Relaxed surfaces of MnCuCl3 (Pnma)

Miller indices refer to the conventional cell with roughly a = 10.7 Å, b = 3.7 Å, c = 11.3 Å. A slab's termination, or an adsorbate's site, needn't be the most stable one. Unless it was free, the lattice is the bulk crystal's, which may come from another functional.

A (001) slab (12 Cl, 4 Cu and 4 Mn atoms), relaxed in r2SCAN+rVV10+U:
20
Lattice="3.6899 0 0 0 10.2617 0 0 0 23.1537" pbc="T T F"
Cl 2.767 2.493 6.99
Cl 0.922 5.914 7.094
Cu 2.767 4.707 7.479
Cl 2.767 9.489 7.531
Mn 0.922 0.918 7.641
Cu 0.922 5.37 9.305
Cl 0.922 0.911 10.057
Cl 0.922 7.719 10.151
Mn 2.767 9.344 10.277
Cl 2.767 4.432 10.382
Cl 2.767 9.563 12.773
Mn 2.767 4.212 12.878
Cl 0.922 2.587 13.003
Cl 0.922 6.041 13.097
Cu 0.922 0.239 13.85
Mn 0.922 6.048 15.513
Cl 2.767 4.357 15.622
Cu 2.767 9.839 15.677
Cl 0.922 0.786 16.059
Cl 2.767 7.624 16.162

A (311) slab (60 Cl, 20 Cu and 20 Mn atoms), relaxed in r2SCAN+rVV10+U with the first 39 atoms held:
100
Lattice="11.8151 0 0 -3.4572 14.6933 0 0 0 26.6112" pbc="T T F"
Cl -0.467 8.867 10.991
Cu 6.434 1.081 11.096
Cl 9.811 2.225 11.513
Cl 2.751 7.094 11.542
Mn 2.012 9.519 11.49
Cl 1.359 11.929 11.494
Cl 7.267 11.971 11.451
Mn 6.768 14.417 11.49
Cl 4.454 10.108 12.036
Cl 0.852 0.284 12.065
Mn 0.438 2.785 12.088
Cl -0.061 5.232 12.127
Cl 5.846 5.273 12.084
Mn 5.193 7.683 12.088
Cu 4.228 1.428 12.482
Cl 7.673 8.335 12.587
Cl 2.918 3.3 12.728
Cu -1.778 9.158 12.856
Cu 7.831 10.553 13.17
Cl 6.593 1.718 13.298
Cl -1.62 11.376 13.439
Cu 5.282 3.59 13.544
Mn 9.072 2.232 13.938
Mn 0.86 12.028 13.938
Cl 0.207 14.438 13.942
Cl 6.115 14.479 13.899
Cl 8.659 4.733 13.961
Cl 1.599 9.603 13.99
Cl -0.301 2.793 14.513
Mn -0.714 5.294 14.536
Cl 4.694 7.782 14.532
Mn 4.041 10.192 14.536
Cl 3.302 12.616 14.484
Cl -1.214 7.74 14.575
Cu 3.076 3.937 14.93
Cl 6.521 10.844 15.035
Cl 1.765 5.809 15.176
Cu 8.885 11.667 15.305
Cu 6.679 13.062 15.618
Cl 7.774 0.633 6.927
Cl 7.34 5.064 7.256
Cl 10.44 3.361 7.522
Mn 8.041 2.797 7.656
Cl 1.997 12.745 7.685
Cl 5.881 11.465 7.911
Cu 3.752 11.545 8.321
Cl 0.794 6.628 8.419
Cl 3.99 4.94 8.659
Cl 8.797 9.656 8.692
Cu 3.7 14.045 8.69
Cu 9.658 4.934 8.79
Cu 0.29 4.543 8.852
Cl 2.634 9.529 9.016
Cl -1.481 12.752 8.993
Mn 3.178 7.13 9.126
Mn 7.958 11.891 9.059
Cl 7.488 14.516 9.06
Mn 6.268 5.311 9.537
Cl 5.662 7.753 9.594
Mn 1.53 0.261 9.718
Cl 1.316 2.754 9.71
Cu 1.397 13.338 9.717
Cl 6.887 2.883 9.783
Cu -0.662 6.583 10.215
Cl 4.05 0.703 10.281
Cl 8.825 6.146 10.338
Cu 8.493 8.958 10.689
Cl 4.348 13.962 10.816
Cl 5.376 4.368 15.707
Cl -2.851 13.8 16.125
Cl 2.521 2.163 16.224
Cu 3.921 6.247 16.156
Cl 8.392 2.226 16.319
Cl 7.617 7.274 16.305
Mn 7.887 4.712 16.424
Cl 0.508 12.095 16.489
Mn -0.065 14.538 16.515
Mn 2.993 12.718 16.898
Cl 10.398 5.234 16.968
Mn -1.741 7.767 17.028
Cl -2.298 10.23 16.979
Cl 3.515 10.242 17
Cl 5.695 0.256 17.229
Cu 9.473 0.525 17.324
Cu 1.518 5.913 17.437
Cu 2.81 8.136 17.577
Cl 5.369 13.122 17.569
Cl 0.588 8.037 17.912
Cl 4.326 6.693 18.342
Mn 1.419 2.218 18.379
Cu -3.065 13.848 18.4
Mn 6.778 7.205 18.616
Cl 11.061 1.287 18.75
Cl 7.278 4.859 18.783
Cl 2.606 0.165 18.917
Cl 1.619 4.432 19.085
Mn 8.343 10.264 19.091
Cl 6.123 9.462 19.214
Cl 9.163 7.937 19.439
Cl 8.504 12.369 20.031

A (102) slab (36 Cl, 12 Cu and 12 Mn atoms), relaxed in r2SCAN+rVV10+U:
60
Lattice="3.6899 0 0 0 23.3922 0 0 0 27.7859" pbc="T T F"
Cl 2.767 20.486 7.033
Cl 2.767 2.737 7.092
Cl 2.767 8.525 7.606
Cl 2.767 14.555 7.583
Cu 0.922 3.508 8.07
Mn 0.922 21.6 8.208
Cu 0.922 9.553 8.361
Mn 0.922 16.002 8.537
Cl 0.922 5.648 8.83
Cl 0.922 11.737 8.83
Cl 2.767 17.57 8.947
Cl 2.767 23.131 8.943
Cu 2.767 2.121 9.321
Mn 2.767 7.058 9.649
Mn 2.767 13.08 9.789
Cl 0.922 20.386 10.475
Cl 0.922 14.661 10.604
Cl 0.922 2.458 10.716
Cl 0.922 8.578 10.726
Cu 2.767 19.11 10.816
Cl 2.767 5.887 11.977
Cl 2.767 11.842 12.059
Cl 2.767 23.099 12.442
Cl 2.767 17.385 12.536
Cu 0.922 18.778 12.641
Mn 0.922 1.339 12.96
Mn 0.922 7.282 12.957
Cu 0.922 12.445 13.299
Cl 2.767 2.906 13.721
Cl 2.767 8.765 13.811
Cl 0.922 14.627 13.975
Cl 0.922 20.487 14.065
Cu 2.767 10.947 14.487
Mn 2.767 16.11 14.829
Mn 2.767 22.053 14.826
Cu 2.767 4.615 15.145
Cl 0.922 6.007 15.25
Cl 0.922 0.293 15.344
Cl 0.922 11.551 15.727
Cl 0.922 17.505 15.809
Cu 0.922 4.282 16.97
Cl 2.767 14.814 17.06
Cl 2.767 20.934 17.07
Cl 2.767 8.731 17.182
Cl 2.767 3.006 17.311
Mn 0.922 10.312 17.997
Mn 0.922 16.335 18.137
Cu 0.922 21.272 18.465
Cl 0.922 0.261 18.843
Cl 0.922 5.822 18.839
Cl 2.767 11.655 18.956
Cl 2.767 17.744 18.956
Mn 2.767 7.391 19.249
Cu 2.767 13.839 19.425
Mn 2.767 1.792 19.578
Cu 2.767 19.884 19.716
Cl 0.922 8.837 20.203
Cl 0.922 14.868 20.18
Cl 0.922 20.655 20.694
Cl 0.922 2.906 20.753

A (311) slab (60 Cl, 20 Cu and 20 Mn atoms), relaxed in r2SCAN+rVV10+U with the first 38 atoms held:
100
Lattice="11.8151 0 0 -3.4572 14.6933 0 0 0 26.1652" pbc="T T F"
Mn 3.165 7.01 11.044
Cl 2.512 9.42 11.048
Cl 8.419 9.462 11.005
Mn 7.92 11.908 11.044
Cl 3.903 4.586 11.096
Cl 7.506 14.409 11.067
Mn 1.59 0.276 11.642
Cl 6.998 2.764 11.638
Mn 6.345 5.174 11.642
Cl 5.607 7.599 11.59
Cl -1.453 12.469 11.619
Cl 1.091 2.723 11.681
Cu 1.924 13.612 12.036
Cl 8.825 5.826 12.141
Cl 4.07 0.791 12.282
Cu -0.626 6.649 12.41
Cu 8.984 8.044 12.724
Cl 4.288 13.902 12.852
Cl -0.467 8.867 12.993
Cu 6.434 1.081 13.098
Cl 9.811 2.225 13.515
Cl 2.751 7.094 13.544
Mn 2.012 9.519 13.492
Cl 1.359 11.929 13.496
Cl 7.267 11.971 13.453
Mn 6.768 14.417 13.492
Cl 4.454 10.108 14.038
Cl 0.852 0.284 14.067
Mn 0.438 2.785 14.09
Cl -0.061 5.232 14.129
Cl 5.846 5.273 14.087
Mn 5.193 7.683 14.09
Cu 4.228 1.428 14.484
Cl 7.673 8.335 14.589
Cl 2.918 3.3 14.73
Cu -1.778 9.158 14.859
Cu 7.831 10.553 15.172
Cl 6.593 1.718 15.301
Cl 11.484 0.61 7.114
Cl 3.296 10.212 7.162
Cl 7.036 9.318 7.448
Cl 5.333 2.409 8.007
Cl 1.984 3.924 8.009
Cu 1.195 1.873 8.079
Cu 5.275 8.33 8.132
Cl 9.952 7.249 8.3
Cu 10.575 1.903 8.547
Cl 3.695 6.903 8.518
Cl -0.203 10.319 8.528
Mn 9.178 9.497 8.637
Cl 8.761 12.023 8.642
Mn 4.315 4.451 8.691
Cu 4.673 10.767 8.68
Cl 8.19 0.429 8.872
Cu 2.177 10.592 9.082
Mn 7.43 2.676 9.233
Cl 6.781 5.193 9.155
Cl 2.521 0.31 9.291
Mn -0.633 12.567 9.304
Cl 9.845 3.605 9.625
Cu 0.4 3.804 9.704
Cl 1.831 12.832 9.859
Cu 9.676 6.538 10.295
Cl 5.487 11.652 10.44
Cl 0.752 6.11 10.635
Cu 4.389 13.817 10.617
Cl -1.664 11.34 15.56
Cu 5.125 3.652 15.661
Cl 8.765 4.75 15.883
Mn 0.828 11.983 15.878
Cl 0.214 14.418 15.927
Cl 6.205 14.41 15.93
Mn 9.079 2.188 15.999
Cl 1.656 9.598 16.011
Cl 3.273 12.66 16.382
Cl -0.253 2.752 16.523
Cl -1.167 7.742 16.535
Cl 4.743 7.734 16.549
Mn -0.565 5.274 16.583
Mn 4.102 10.206 16.601
Cu 2.661 3.464 16.969
Cl 6.532 10.847 17.033
Cu 7.508 12.857 17.036
Cu 4.025 5.621 17.115
Cl 1.777 5.645 17.37
Cu -2.305 11.469 17.787
Cl 5.497 4.12 17.852
Mn 7.937 4.65 18.196
Cl -2.663 13.715 18.307
Mn -0.282 14.605 18.311
Cl 8.475 2.318 18.368
Cl 0.331 11.973 18.373
Mn 9.415 7.747 18.61
Cl 2.588 2.156 18.74
Mn 2.68 12.607 18.75
Cl 7.237 6.868 18.874
Cl 10.331 5.458 18.983
Cl 3.715 10.532 19.065
Cl 5.415 0.026 19.437
Cl 9.413 9.934 19.393

A (310) slab (60 Cl, 20 Cu and 20 Mn atoms), relaxed in r2SCAN+rVV10+U with the first 40 atoms held:
100
Lattice="11.2241 0 0 0 15.0945 0 0 0 26.2727" pbc="T T F"
Cu 4.754 12.81 10.903
Cl 9.772 9.988 11.233
Cl 7.243 12.55 11.183
Cl 10.024 15.013 11.24
Cl 1.452 2.4 11.277
Cl 1.2 12.47 11.27
Mn 9.853 12.484 11.255
Cl 3.981 14.933 11.327
Mn 1.371 14.999 11.255
Cu 6.47 14.673 11.607
Cu 0.858 6.616 12.157
Cl 9.593 6.356 12.437
Cl 7.064 3.794 12.488
Cl 4.412 6.276 12.524
Mn 6.983 6.289 12.509
Mn 4.241 8.805 12.509
Cl 6.812 8.819 12.495
Cl 4.16 11.301 12.531
Cl 1.631 8.738 12.581
Cu 10.366 8.479 12.861
Cu 4.754 0.422 13.411
Cl 7.243 0.162 13.691
Cl 10.024 2.625 13.749
Cl 9.772 12.694 13.742
Cl 1.2 0.082 13.778
Mn 9.853 0.095 13.764
Cl 3.981 2.544 13.836
Mn 1.371 2.611 13.763
Cl 1.452 5.107 13.785
Cu 6.47 2.284 14.116
Cu 0.858 9.322 14.666
Cl 9.593 9.062 14.946
Cl 7.064 6.5 14.996
Cl 4.412 8.982 15.032
Mn 6.983 8.995 15.018
Mn 4.241 11.511 15.018
Cl 6.812 11.525 15.003
Cl 4.16 14.007 15.04
Cl 1.631 11.444 15.09
Cu 10.366 11.185 15.37
Cl 4.537 1.188 6.935
Cl 9.569 0.882 7.19
Cl 6.887 13.621 7.166
Cl 1.665 3.295 7.432
Cl 6.983 3.412 7.528
Cl 4.177 5.802 7.507
Mn 6.875 0.848 7.605
Mn 4.208 3.421 7.683
Cu 0.513 1.458 7.893
Cl 1.003 10.043 8.059
Cl 9.926 7.446 8.347
Cl 7.37 10.049 8.391
Cu 9.642 2.464 8.626
Cl 9.998 12.415 8.749
Cl 1.576 14.735 8.723
Mn 9.862 9.808 8.759
Mn 1.395 12.237 8.836
Cl 3.909 12.176 8.827
Cu 7.03 12.336 8.947
Cu 5.303 10.452 9.162
Cu 0.645 3.662 9.42
Mn 4.125 6.126 9.943
Cl 7.077 1.127 10.037
Mn 7 3.685 10.015
Cl 6.782 6.189 9.998
Cl 4.089 8.679 10.014
Cl 4.461 3.538 10.125
Cl 9.635 3.975 10.115
Cl 1.6 5.809 10.141
Cu 10.068 6.833 10.389
Cu 4.454 2.067 15.884
Cl 7.213 3.092 16.132
Cl 10.074 5.362 16.148
Cl 4.023 4.927 16.157
Cl 1.464 7.774 16.237
Cl 9.701 0.221 16.259
Cl 1.17 2.712 16.274
Mn 9.737 2.775 16.33
Mn 1.389 5.215 16.257
Cu 6.258 5.238 16.853
Cu 10.916 13.544 17.112
Cu 1.418 11.658 17.326
Mn 7.007 11.757 17.436
Cl 9.521 11.819 17.446
Cl 7.189 9.26 17.55
Cl 4.387 11.579 17.524
Mn 4.25 14.187 17.513
Cu 4.031 6.436 17.647
Cl 4.314 1.454 17.926
Cl 1.758 13.945 17.884
Cl 6.615 13.952 18.214
Cu 6.126 7.442 18.38
Mn 9.821 5.479 18.591
Cl 1.373 5.487 18.744
Mn 1.263 8.051 18.669
Cl 9.79 3.098 18.765
Cl 7.278 5.604 18.84
Cl 3.958 8.017 19.084
Cl 1.274 10.372 19.106
Cl 10.151 7.71 19.342

A (212) slab (48 Cl, 16 Cu and 16 Mn atoms), relaxed in r2SCAN+rVV10+U with the first 30 atoms held:
80
Lattice="12.6399 0 0 4.3088 12.7231 0 0 0 24.9273" pbc="T T F"
Cl 2.079 5.484 10.645
Mn 8.319 5.74 10.717
Cl 16.777 12.258 10.787
Cu 8.24 1.712 11.079
Cl 5.877 5.425 11.135
Cl 13.226 8.708 11.15
Cu 10.863 12.422 11.206
Cl 2.326 1.876 11.497
Mn 10.784 8.394 11.568
Cl 4.385 8.65 11.639
Cl 8.302 8.013 11.917
Mn 12.484 1.797 12.008
Cu 15.028 7.574 12.014
Cl 6.244 1.999 12.181
Cl 6.906 11.098 12.426
Cl 10.043 1.625 12.502
Cl 10.705 10.724 12.746
Cu 1.92 5.149 12.914
Mn 4.465 10.926 12.919
Cl 8.646 4.71 13.01
Cl 12.564 4.073 13.288
Mn 6.164 4.329 13.36
Cl 14.622 10.847 13.43
Cu 6.086 0.301 13.721
Cl 3.723 4.015 13.777
Cl 11.072 7.298 13.793
Cu 8.709 11.012 13.849
Cl 0.172 0.465 14.14
Mn 8.63 6.983 14.21
Cl 14.87 7.239 14.282
Cl 6.363 0.773 6.674
Cl 10.535 0.88 7.224
Cl 12.37 7.942 7.33
Cu 8.393 0.799 7.422
Cl 4.327 6.974 7.811
Mn 4.532 1.339 8.012
Cl 2.061 0.99 8.052
Cl 15.094 10.1 8.181
Mn 10.322 7.424 8.319
Cl 8.083 6.735 8.358
Cl 4.13 3.617 8.52
Cu 5.656 8.49 8.461
Cu 9.997 2.294 8.765
Cl 6.854 10.203 8.802
Mn 12.884 9.833 8.963
Cl 10.355 9.62 9.403
Mn 1.946 3.151 9.474
Cl 8.363 3.463 9.595
Cu 3.514 8.939 9.671
Cl 12.163 3.017 9.796
Cl 12.675 12.229 9.839
Cu 4.132 6.377 9.934
Cl 8.997 12.647 9.925
Mn 6.549 12.186 10.181
Cl 10.841 6.154 10.367
Cl 6.108 6.569 14.561
Mn 10.4 0.537 14.746
Cl 7.952 0.076 15.002
Cu 12.817 6.346 14.993
Cl 4.273 0.494 15.089
Cl 4.786 9.706 15.132
Cu 13.435 3.785 15.256
Cl 8.585 9.26 15.332
Cl 6.594 3.104 15.524
Mn 15.002 9.572 15.453
Mn 4.065 2.89 15.965
Cl 10.095 2.52 16.125
Cu 6.951 10.43 16.162
Cl 12.818 9.106 16.407
Cu 11.293 4.234 16.466
Mn 6.626 5.299 16.609
Cl 8.865 5.988 16.57
Cl 1.854 2.623 16.747
Mn 12.417 11.384 16.915
Cl 14.887 11.733 16.875
Cl 12.621 5.749 17.116
Cu 8.556 11.924 17.506
Cl 4.578 4.781 17.598
Cl 6.413 11.843 17.704
Cl 10.585 11.95 18.254

A (211) slab (48 Cl, 16 Cu and 16 Mn atoms), relaxed in r2SCAN+rVV10+U with the first 30 atoms held:
80
Lattice="11.8151 0 0 -2.3048 12.4279 0 0 0 26.2582" pbc="T T F"
Cu 0.527 4.572 10.858
Cl 10.963 0.017 11.07
Cl -0.301 10.434 11.229
Cu 10.136 5.878 11.44
Mn 1.59 0.453 11.744
Cl 0.685 6.632 11.866
Cu 3.076 11.473 11.863
Cl 3.903 4.786 12.057
Cl 6.998 2.893 12.23
Cl 1.091 2.844 12.264
Cl 4.07 0.832 12.472
Mn 3.165 7.173 12.484
Mn 6.345 5.255 12.709
Cl 5.44 11.596 12.72
Cl 8.419 9.584 12.929
Cl 2.512 9.535 12.962
Cl 5.607 7.642 13.135
Cu 6.434 0.955 13.329
Cl 8.825 5.796 13.326
Mn 7.92 11.975 13.449
Cu -0.626 6.55 13.752
Cl 9.811 1.994 13.964
Cl -1.453 12.411 14.123
Cu 8.984 7.856 14.334
Mn 0.438 2.431 14.638
Cu 4.228 1.022 14.757
Cl -0.467 8.609 14.761
Cl 2.751 6.763 14.951
Cl 5.846 4.87 15.125
Cl -0.061 4.821 15.158
Cl 10.242 6.065 6.826
Cl 11.207 2.024 7.388
Cu 10.736 4.116 7.644
Cl 1.102 8.87 7.916
Mn -1.102 8.022 8.008
Cl 9.887 10.386 8.107
Cu 0.997 2.907 8.541
Cl 5.31 3.273 8.624
Cl 8.086 1.109 9.046
Cl 1.968 4.805 9.012
Mn 0.459 10.974 8.971
Cl 2.276 0.941 9.366
Cl 2.868 11.39 9.546
Mn 4.36 5.18 9.678
Cl 6.607 9.852 9.653
Mn 7.479 3.256 9.834
Cu 4.37 9.81 9.946
Cl 3.684 7.61 10.056
Cl 9.591 7.668 10.111
Cl 9.964 4.007 10.169
Cl 6.791 5.729 10.276
Mn 8.942 10.028 10.503
Cu 5.72 11.913 10.512
Cl 2.903 2.877 15.187
Mn 1.999 9.132 15.328
Cl 6.625 1.168 15.619
Mn 5.187 7.213 15.671
Cl 1.395 11.484 15.839
Cl 7.327 11.51 15.871
Cl 7.56 7.909 16.148
Cl 4.375 9.648 16.055
Mn 9.216 1.447 16.292
Cu 5.606 2.961 16.519
Cu -1.308 7.709 16.538
Cu 8.79 9.63 16.728
Cl -0.17 1.895 17.001
Cu 3.217 2.013 17.149
Cl 8.721 3.411 17.488
Mn -0.79 4.384 17.51
Cl 1.313 8.534 17.7
Cl 4.752 6.93 18.141
Cl -1.609 10.566 18.071
Cl 10.071 6.491 18.24
Mn 0.771 11.074 18.21
Mn 3.646 8.975 18.317
Cu 3.276 4.162 18.463
Cl 5.286 3.499 18.619
Cl 1.283 4.844 18.701
Cl 2.797 0.893 18.953
Cl 2.969 10.884 19.456

A (213) slab (60 Cl, 20 Cu and 20 Mn atoms), relaxed in r2SCAN+rVV10+U with the first 40 atoms held:
100
Lattice="12.6399 0 0 6.4632 14.3787 0 0 0 27.2582" pbc="T T F"
Cl 14.718 5.724 11.373
Cl 2.326 2.022 11.548
Mn 8.319 5.963 11.491
Cl 5.877 5.577 11.844
Cl 9.061 12.788 11.817
Mn 12.484 1.85 12.035
Cl 12.859 12.361 12.063
Cl 6.244 2.017 12.243
Mn 6.619 12.529 12.271
Cl 10.043 1.59 12.489
Cl 13.226 8.801 12.462
Mn 10.784 8.415 12.815
Cl 16.777 12.357 12.758
Cl 4.385 8.654 12.933
Cu 15.028 7.528 13.103
Cl 8.302 7.977 13.089
Cu 10.863 12.442 13.2
Cu 6.086 0.065 13.445
Cu 14.56 4.979 13.542
Cl 8.646 4.529 13.556
Cl 12.564 3.852 13.712
Mn 6.164 4.091 13.83
Cl 0.172 0.149 13.886
Cl 3.723 3.705 14.182
Cl 6.906 10.916 14.155
Cl 10.705 10.489 14.402
Mn 16.793 14.357 14.374
Cl 4.09 0.145 14.581
Mn 17.104 10.656 14.609
Cl 11.072 6.929 14.801
Cl 14.351 14.097 14.828
Cl 14.622 10.485 15.097
Mn 8.63 6.543 15.153
Cl 14.87 6.782 15.271
Cu 12.874 5.655 15.441
Cl 6.148 6.105 15.427
Cu 8.709 10.569 15.538
Cu 10.395 12.571 15.783
Cl 6.492 2.657 15.894
Cu 12.406 3.106 15.88
Cl 6.625 1.811 6.896
Cl 10.556 1.793 7.102
Cu 8.551 1.279 7.963
Cl 2.214 1.606 8.055
Mn 4.726 1.913 8.195
Cl 12.43 8.639 8.553
Cl 4.422 7.606 8.841
Cu 10.166 2.976 8.863
Cl 4.267 4.096 9.049
Cl 8.12 7.365 9.358
Mn 10.373 7.983 9.434
Cl 11.206 14.255 9.52
Cl 14.916 14.093 9.646
Cl 15.103 10.672 9.723
Mn 2.025 3.682 9.765
Cu 5.637 9.052 9.805
Mn 2.317 0.069 10.044
Cl 12.267 3.48 10.038
Cl 8.528 3.938 10.003
Cl 18.973 14.255 10.36
Cu 8.676 1.748 10.526
Mn 12.919 10.232 10.484
Cl 6.744 10.71 10.53
Cu 4.124 6.823 10.891
Cl 10.417 9.992 10.856
Cu 6.697 0.138 10.995
Cu 16.17 9.391 11.087
Cl 10.867 6.418 11.256
Cl 10.322 2.028 15.854
Mn 4.009 2.193 16.077
Cl 17.167 12.671 16.258
Cl 1.618 1.786 16.463
Cl 4.776 9.053 16.566
Cl 8.594 8.585 16.696
Mn 14.991 8.862 16.85
Mn 14.745 12.658 16.849
Cl 12.274 12.209 17.035
Cl 8.614 12.574 17.204
Cl 8.903 5.123 17.264
Mn 6.535 4.578 17.426
Cl 12.627 4.726 17.521
Cl 3.948 4.344 17.632
Cu 11.266 1.358 17.679
Cl 12.824 8.22 17.719
Cu 6.955 9.617 17.685
Cl 4.474 0.76 18.112
Cu 10.775 3.809 18.33
Cl 8.102 0.079 18.5
Mn 1.907 0.394 18.464
Mn 12.405 10.387 18.578
Cl 14.876 10.761 18.634
Cl 12.269 0.11 19.116
Cu 9.293 1.702 19.189
Cu 8.559 10.854 19.253
Cl 6.407 10.778 19.425
Mn 4.336 2.789 19.481
Cl 6.517 3.662 19.717
Cl 10.577 10.656 20.012
Cl 10.14 3.261 20.34
Cl 2.346 1.989 20.383

A (010) slab (36 Cl, 12 Cu and 12 Mn atoms), relaxed in r2SCAN+rVV10+U with the first 20 atoms held:
60
Lattice="10.2617 0 0 0 11.2241 0 0 0 23.5048" pbc="T T F"
Mn 9.407 1.371 10.83
Cl 4.374 1.631 10.83
Cl 9.505 3.981 10.83
Mn 4.276 4.241 10.83
Cu 9.887 6.47 10.83
Cl 4.256 6.812 10.83
Cl 7.667 7.064 10.83
Cl 2.536 9.772 10.83
Cl 9.387 10.024 10.83
Cu 4.756 10.366 10.83
Cu 5.506 0.858 12.675
Cl 0.875 1.2 12.675
Cl 7.726 1.452 12.675
Cl 2.595 4.16 12.675
Cl 6.006 4.412 12.675
Cu 0.375 4.754 12.675
Mn 5.986 6.983 12.675
Cl 0.757 7.243 12.675
Cl 5.888 9.593 12.675
Mn 0.855 9.853 12.675
Cl 4.689 2.034 6.745
Cl 9.826 3.575 6.74
Cl 4.268 6.576 7.053
Cl 7.684 6.756 7.108
Cl 2.553 10.077 7.108
Cl 9.401 10.258 7.05
Mn 9.419 1.358 7.428
Mn 4.283 4.252 7.43
Cu 9.465 6.752 8.229
Cu 4.333 10.081 8.231
Cu 5.182 1.281 8.771
Cu 0.043 4.327 8.769
Mn 5.979 6.978 8.865
Mn 0.847 9.857 8.864
Cl 0.948 1.211 9.119
Cl 7.629 1.459 9.058
Cl 2.494 4.154 9.061
Cl 6.078 4.399 9.118
Cl 1.041 7.291 9.114
Cl 6.173 9.545 9.113
Cl 4.089 1.679 14.391
Cl 9.22 3.933 14.391
Cl 4.184 6.825 14.386
Cl 7.768 7.07 14.444
Cl 2.633 9.765 14.447
Cl 9.314 10.013 14.386
Mn 9.415 1.367 14.641
Mn 4.283 4.246 14.64
Cu 10.219 6.897 14.736
Cu 5.08 9.943 14.734
Cu 5.929 1.143 15.274
Cu 0.797 4.472 15.276
Mn 5.978 6.972 16.075
Mn 0.843 9.866 16.077
Cl 7.709 1.147 16.397
Cl 2.578 4.469 16.396
Cl 0.861 0.966 16.455
Cl 5.993 4.648 16.452
Cl 0.436 7.649 16.765
Cl 5.573 9.19 16.76

A (311) slab (60 Cl, 20 Cu and 20 Mn atoms), relaxed in r2SCAN+rVV10+U with the first 40 atoms held:
100
Lattice="11.8151 0 0 -3.4572 14.6933 0 0 0 26.2075" pbc="T T F"
Cl 5.607 7.599 10.903
Cl -1.453 12.469 10.932
Mn 1.59 0.276 10.955
Cl 1.091 2.723 10.993
Cl 6.998 2.764 10.951
Mn 6.345 5.174 10.955
Cu 1.924 13.612 11.349
Cl 8.825 5.826 11.454
Cl 4.07 0.791 11.594
Cu -0.626 6.649 11.723
Cu 8.984 8.044 12.036
Cl 4.288 13.902 12.165
Cl -0.467 8.867 12.306
Cu 6.434 1.081 12.41
Cl 9.811 2.225 12.828
Mn 2.012 9.519 12.805
Cl 1.359 11.929 12.808
Cl 7.267 11.971 12.766
Mn 6.768 14.417 12.805
Cl 2.751 7.094 12.856
Cl 0.852 0.284 13.38
Mn 0.438 2.785 13.403
Cl -0.061 5.232 13.442
Cl 5.846 5.273 13.399
Mn 5.193 7.683 13.403
Cl 4.454 10.108 13.351
Cu 4.228 1.428 13.797
Cl 7.673 8.335 13.902
Cl 2.918 3.3 14.042
Cu -1.778 9.158 14.171
Cu 7.831 10.553 14.484
Cl 6.593 1.718 14.613
Cl -1.62 11.376 14.754
Cu 5.282 3.59 14.859
Cl 6.115 14.479 15.214
Mn 9.072 2.232 15.253
Cl 8.659 4.733 15.276
Cl 1.599 9.603 15.305
Mn 0.86 12.028 15.253
Cl 0.207 14.438 15.256
Cl 7.121 8.889 6.796
Cl 1.928 3.782 7.248
Cl 5.251 2.558 7.319
Cl 10.122 7.142 7.614
Cl -0.37 10.44 7.648
Cu -0.112 3.667 7.891
Cl 3.701 6.96 7.878
Mn 9.246 9.385 7.883
Mn 4.326 4.654 7.971
Cl 8.502 12.012 7.954
Cl 7.998 0.401 8.114
Cu 6.113 10.007 8.274
Mn 7.401 2.707 8.479
Cl 6.797 5.248 8.508
Mn -0.872 12.596 8.528
Cl 2.203 0.27 8.558
Cl 9.75 3.592 8.704
Cl 1.635 13.073 9.082
Cu 1.641 4.306 9.476
Cu 9.645 6.203 9.483
Cl 5.396 11.312 9.793
Cu 3.208 11.731 9.767
Cl 0.813 6.364 9.962
Cu 4.12 14.238 10.037
Mn 3.154 7.185 10.269
Cl 8.53 9.486 10.292
Cl 2.383 9.569 10.332
Cl 3.91 4.564 10.449
Mn 7.905 11.933 10.359
Cl 7.446 14.433 10.397
Cl -0.241 2.769 15.811
Mn -0.699 5.269 15.849
Cl 3.296 12.638 15.759
Cl 4.822 7.633 15.875
Cl -1.324 7.716 15.915
Mn 4.052 10.018 15.939
Cu 3.086 2.965 16.171
Cl 6.393 10.838 16.246
Cu 3.997 5.471 16.44
Cl 1.809 5.89 16.415
Cu -2.44 10.999 16.725
Cu 5.565 12.896 16.732
Cl 5.571 4.129 17.126
Cl -2.545 13.61 17.504
Cl 8.46 2.239 17.65
Mn 8.078 4.606 17.679
Cl 0.408 11.954 17.699
Mn -0.196 14.495 17.728
Cu 1.092 7.196 17.933
Cl 2.664 2.108 18.094
Mn 2.88 12.548 18.236
Cl 10.518 5.19 18.253
Mn 9.774 7.817 18.324
Cl 3.505 10.242 18.329
Cu 7.318 13.535 18.316
Cl 7.575 6.762 18.559
Cl 8.899 10.06 18.593
Cl 1.954 14.644 18.889
Cl 5.277 13.42 18.959
Cl 0.085 8.314 19.412
